Relaxed surfaces of HfGeCu (P-62m)

Miller indices refer to the conventional cell with roughly a = 6.5 Å, c = 3.9 Å. A slab's termination, or an adsorbate's site, needn't be the most stable one. Unless it was free, the lattice is the bulk crystal's, which may come from another functional.

A (10-11) slab (9 Cu, 9 Ge and 9 Hf atoms), relaxed in RPBE with the first 17 atoms held:
27
Lattice="6.6062 0 0 3.3031 6.9557 0 0 0 24.4905" pbc="T T F"
Hf 1.38 2.288 6.499
Ge 6.478 4.392 6.895
Cu 2.409 4.858 7.092
Ge 6.664 0.151 7.375
Hf 7.171 6.938 7.738
Ge 3.427 2.728 8.076
Cu 5.83 2.351 8.452
Hf 4.655 5.104 8.942
Cu 1.617 1.125 9.233
Hf 7.982 4.211 9.504
Cu 9.101 6.929 10.029
Ge 6.606 6.512 10.317
Hf 3.854 2.25 10.86
Ge 6.606 2.25 10.86
Ge 3.303 4.944 11.402
Cu 5.798 4.527 11.69
Hf 1.376 0.289 12.215
Cu 8.2 3.366 12.471
Hf 7.988 6.392 12.754
Cu 5.848 2.111 13.298
Ge 3.423 1.755 13.627
Hf 3.813 4.461 14.041
Ge 6.549 4.377 14.206
Cu 5.735 6.64 14.651
Ge 6.552 0.152 14.895
Hf 1.435 2.387 15.229
Cu 8.424 5.141 15.583

A (10-11) slab with CO added as an adsorbate (1 C, 9 Cu, 9 Ge, 9 Hf and 1 O atoms), relaxed in RPBE with the first 17 atoms held:
29
Lattice="6.6062 0 0 3.3031 6.9557 0 0 0 24.4905" pbc="T T F"
Cu 8.417 5.189 6.417
Hf 1.43 2.429 6.747
Ge 6.557 0.188 7.091
Cu 5.739 6.676 7.327
Ge 6.553 4.415 7.79
Hf 3.815 4.498 7.945
Ge 3.417 1.791 8.35
Cu 5.849 2.148 8.688
Hf 7.982 6.461 9.233
Cu 1.617 3.375 9.504
Hf 1.376 0.289 9.775
Cu 5.798 4.527 10.3
Ge 3.303 4.944 10.589
Hf 3.854 2.25 11.131
Ge 6.606 2.25 11.131
Ge 6.606 6.512 11.673
Cu 9.101 6.929 11.961
Hf 7.955 4.202 12.462
Cu 1.623 1.128 12.754
Hf 4.708 5.029 13.015
Cu 5.8 2.304 13.576
Ge 3.385 2.753 13.87
Ge 0.037 0.04 14.49
Hf 3.74 0.045 14.475
Cu 2.38 4.798 14.883
Ge 6.507 4.315 15.061
Hf 1.432 2.087 15.575
C 3.101 0.76 16.354
O 2.525 1.396 17.288

A (10-11) slab with CO added as an adsorbate (1 C, 9 Cu, 9 Ge, 9 Hf and 1 O atoms), relaxed in RPBE with the first 17 atoms held:
29
Lattice="6.6062 0 0 3.3031 6.9557 0 0 0 24.4905" pbc="T T F"
Hf 1.38 2.288 6.499
Ge 6.478 4.392 6.895
Cu 2.409 4.858 7.092
Ge 6.664 0.151 7.375
Hf 7.171 6.938 7.738
Ge 3.427 2.728 8.076
Cu 5.83 2.351 8.452
Hf 4.655 5.104 8.942
Cu 1.617 1.125 9.233
Hf 7.982 4.211 9.504
Cu 9.101 6.929 10.029
Ge 6.606 6.512 10.317
Hf 3.854 2.25 10.86
Ge 6.606 2.25 10.86
Ge 3.303 4.944 11.402
Cu 5.798 4.527 11.69
Hf 1.376 0.289 12.215
Cu 1.626 3.388 12.5
Hf 8.004 6.466 12.714
Cu 5.828 2.166 13.3
Ge 3.378 1.788 13.588
Ge 6.57 4.428 14.186
Hf 3.847 4.46 14.209
Cu 5.803 6.709 14.678
Ge 6.619 0.259 14.809
Hf 1.516 2.506 15.39
Cu 8.307 5.505 15.41
C 3.127 3.899 16.095
O 2.629 3.134 17.038
